Relaxed point defects in ScAgSi (F-43m)

Each is one defect in a periodic cell, named by the atoms that it adds and removes. Nearby atoms may have rearranged, and its site needn't be the most stable one. Unless it was free, the lattice is the bulk crystal's, which may come from another functional.

One Ag vacancy (Ag19Sc20Si20), relaxed in r2SCAN:
59
Lattice="-3.1034 6.2068 9.3102 9.3102 6.2068 3.1034 3.1034 6.2068 -9.3102" pbc="T T T"
Si 4.569 7.666 -7.84
Ag 3.083 6.185 -6.228
Si 1.57 7.765 -4.689
Si 10.812 10.815 -4.665
Sc 6.212 9.316 -3.253
Sc 3.111 6.225 -3.121
Ag 3.087 9.328 -3.106
Ag 9.308 9.292 -3.087
Sc 9.293 12.395 -3.111
Si 4.665 7.805 -1.601
Si 7.724 10.856 -1.57
Si 1.586 4.649 -1.533
Si 1.538 10.83 -1.55
Sc 6.251 6.273 -0.07
Sc 0.017 6.188 0.008
Ag 3.124 6.228 -0.021
Sc 3.099 9.301 0.007
Ag 6.189 9.342 -0.03
Sc 9.31 9.344 0
Ag 3.087 12.398 0.007
Sc 6.199 12.432 0.017
Ag 9.31 12.414 0
Sc 9.31 15.484 0
Sc 3.098 3.109 0.149
Si 4.736 4.748 1.465
Si 7.757 7.791 1.538
Si 1.569 7.738 1.575
Si 4.632 10.883 1.569
Si 7.74 13.971 1.586
Sc 0.149 3.097 3.109
Sc 3.103 6.078 3.103
Ag 0.007 6.223 3.12
Ag 6.2 6.223 3.087
Sc 0.007 9.319 3.108
Ag 3.103 9.31 3.103
Sc 6.2 9.319 3.099
Ag 9.313 9.292 3.087
Ag 6.227 12.392 3.124
Sc 3.103 12.542 3.103
Sc 6.057 15.511 3.098
Ag 9.28 15.485 3.121
Sc 9.24 18.554 3.059
Si 4.638 7.738 4.632
Si 1.575 10.883 4.638
Si 1.471 4.748 4.742
Si -1.55 7.791 4.669
Si 7.808 10.815 4.665
Si 4.742 13.872 4.736
Ag 3.082 6.228 6.227
Ag 0.017 9.342 6.237
Sc 3.108 9.301 6.2
Ag 6.237 9.278 6.189
Ag 3.12 12.398 6.2
Sc -0.044 6.273 6.277
Sc 6.277 12.347 6.251
Si 1.542 7.805 7.808
Si 4.669 10.83 7.757
Ag 3.119 9.328 9.313
Ag 6.207 12.414 9.31
